Relaxed structures: Fd-3m Si(110) on Pnma Bi2S3(100)

2 cells of Si(110) on 1 of Bi2S3(100), with [1-10] along [010]; the film is strained by +3.8% and +2.2% in the plane and −1.3% along its normal. The learned potential PET-MAD placed the film on the substrate, for up to three pairs of terminations. DFT then relaxed up to 6 Å on each side of the interface, with the rest of the substrate held and the rest of the film rigid, and the same atoms of each slab alone.

The interface (Bi16H4S24Si48), relaxed in r2SCAN+rVV10:
92
Lattice="3.9862 0 0 0 11.1017 0 0 0 60.48" pbc="T T F"
S 0.989 2.112 7.508
Bi 2.981 0.486 8.266
S 2.98 5.05 8.466
S 0.99 9.658 9.487
Bi 0.987 3.841 9.68
Bi 2.984 7.551 10.254
S 2.982 1.465 10.61
S 0.989 6.193 11.436
Bi 0.99 10.809 11.841
S 2.984 9.006 12.485
S 0.997 3.408 13.3
Bi 2.99 5.189 13.913
S 2.99 0.631 14.35
S 0.997 6.979 15.181
Bi 0.997 1.936 15.572
Bi 2.99 9.166 15.904
S 2.99 4.123 16.295
S 0.997 10.471 17.127
Bi 0.997 5.913 17.563
S 2.99 7.694 18.176
S 0.997 2.143 18.989
Bi 2.99 0.362 19.602
S 2.99 4.92 20.039
S 0.997 9.674 20.871
Bi 0.997 3.615 21.262
Bi 2.99 7.487 21.593
S 2.99 1.428 21.985
S 0.997 6.182 22.816
Bi 0.997 10.739 23.253
S 2.99 8.958 23.866
S 1.058 3.052 24.427
Bi 3.066 4.685 24.989
S 1.064 6.937 26.193
S 2.812 0.15 26.439
Bi 3.041 8.508 27.085
S 3.019 3.523 27.396
Bi 0.387 1.107 28.199
Bi 1.045 4.942 28.629
S 1.086 9.689 29.058
S 3.038 6.735 29.337
Si 3.11 2.01 30.774
Si 1.104 3.358 30.931
Si 1.018 9.005 31.099
Si 3.017 7.715 31.232
Si 3.077 0.732 32.781
Si 1.081 4.792 32.826
Si 3.067 6.13 32.928
Si 1.078 10.514 32.875
Si 3.066 2.088 34.728
Si 1.079 9.005 34.724
Si 1.073 3.432 34.753
Si 3.073 7.635 34.756
Si 3.071 0.668 36.642
Si 1.076 4.862 36.642
Si 3.071 6.219 36.642
Si 1.076 10.413 36.642
Si 3.07 2.087 38.537
Si 1.078 3.443 38.538
Si 3.07 7.638 38.537
Si 1.078 8.994 38.538
Si 3.071 0.668 40.434
Si 1.076 4.862 40.433
Si 3.071 6.219 40.434
Si 1.076 10.413 40.433
Si 3.07 2.087 42.329
Si 1.078 3.443 42.329
Si 3.07 7.638 42.329
Si 1.078 8.994 42.329
Si 3.071 0.668 44.225
Si 1.076 4.862 44.224
Si 3.071 6.219 44.225
Si 1.076 10.413 44.224
Si 3.07 2.087 46.12
Si 1.078 3.443 46.121
Si 3.07 7.638 46.12
Si 1.078 8.994 46.121
Si 3.076 0.67 48.013
Si 1.081 4.868 48.009
Si 3.076 6.221 48.013
Si 1.081 10.419 48.009
Si 3.076 2.104 49.895
Si 1.083 3.441 49.898
Si 3.076 7.655 49.895
Si 1.083 8.992 49.898
Si 3.083 0.652 51.746
Si 1.088 4.898 51.747
Si 3.083 6.202 51.746
Si 1.088 10.448 51.747
H 3.084 1.461 53.004
H 1.092 4.085 53.004
H 3.084 7.012 53.004
H 1.092 9.636 53.004

The strained slab of Fd-3m Si(110) alone (H4Si48), relaxed in r2SCAN+rVV10:
52
Lattice="3.9862 0 0 0 11.1017 0 0 0 35.84" pbc="T T F"
Si 1.07 3.496 6.849
Si 1.07 9.047 6.848
Si 3.063 2.416 7.475
Si 3.063 7.966 7.473
Si 3.064 0.572 8.83
Si 1.071 4.829 8.797
Si 3.064 6.123 8.83
Si 1.071 10.379 8.797
Si 3.065 2.093 10.701
Si 1.071 3.446 10.706
Si 3.065 7.644 10.7
Si 1.071 8.996 10.707
Si 3.066 0.666 12.607
Si 1.071 4.861 12.607
Si 3.066 6.217 12.607
Si 1.071 10.411 12.607
Si 3.064 2.085 14.502
Si 1.073 3.441 14.503
Si 3.064 7.636 14.502
Si 1.073 8.992 14.503
Si 3.066 0.666 16.399
Si 1.071 4.861 16.398
Si 3.066 6.217 16.399
Si 1.071 10.411 16.398
Si 3.064 2.085 18.294
Si 1.073 3.441 18.294
Si 3.064 7.636 18.294
Si 1.073 8.992 18.294
Si 3.066 0.666 20.19
Si 1.071 4.861 20.189
Si 3.066 6.217 20.19
Si 1.071 10.411 20.189
Si 3.064 2.085 22.085
Si 1.073 3.441 22.086
Si 3.064 7.636 22.085
Si 1.073 8.992 22.086
Si 3.07 0.668 23.978
Si 1.075 4.866 23.974
Si 3.07 6.219 23.978
Si 1.075 10.417 23.974
Si 3.071 2.102 25.86
Si 1.078 3.439 25.863
Si 3.071 7.653 25.86
Si 1.078 8.99 25.863
Si 3.078 0.65 27.711
Si 1.083 4.896 27.712
Si 3.078 6.201 27.711
Si 1.083 10.447 27.712
H 3.079 1.46 28.969
H 1.086 4.084 28.969
H 3.079 7.011 28.969
H 1.086 9.635 28.969
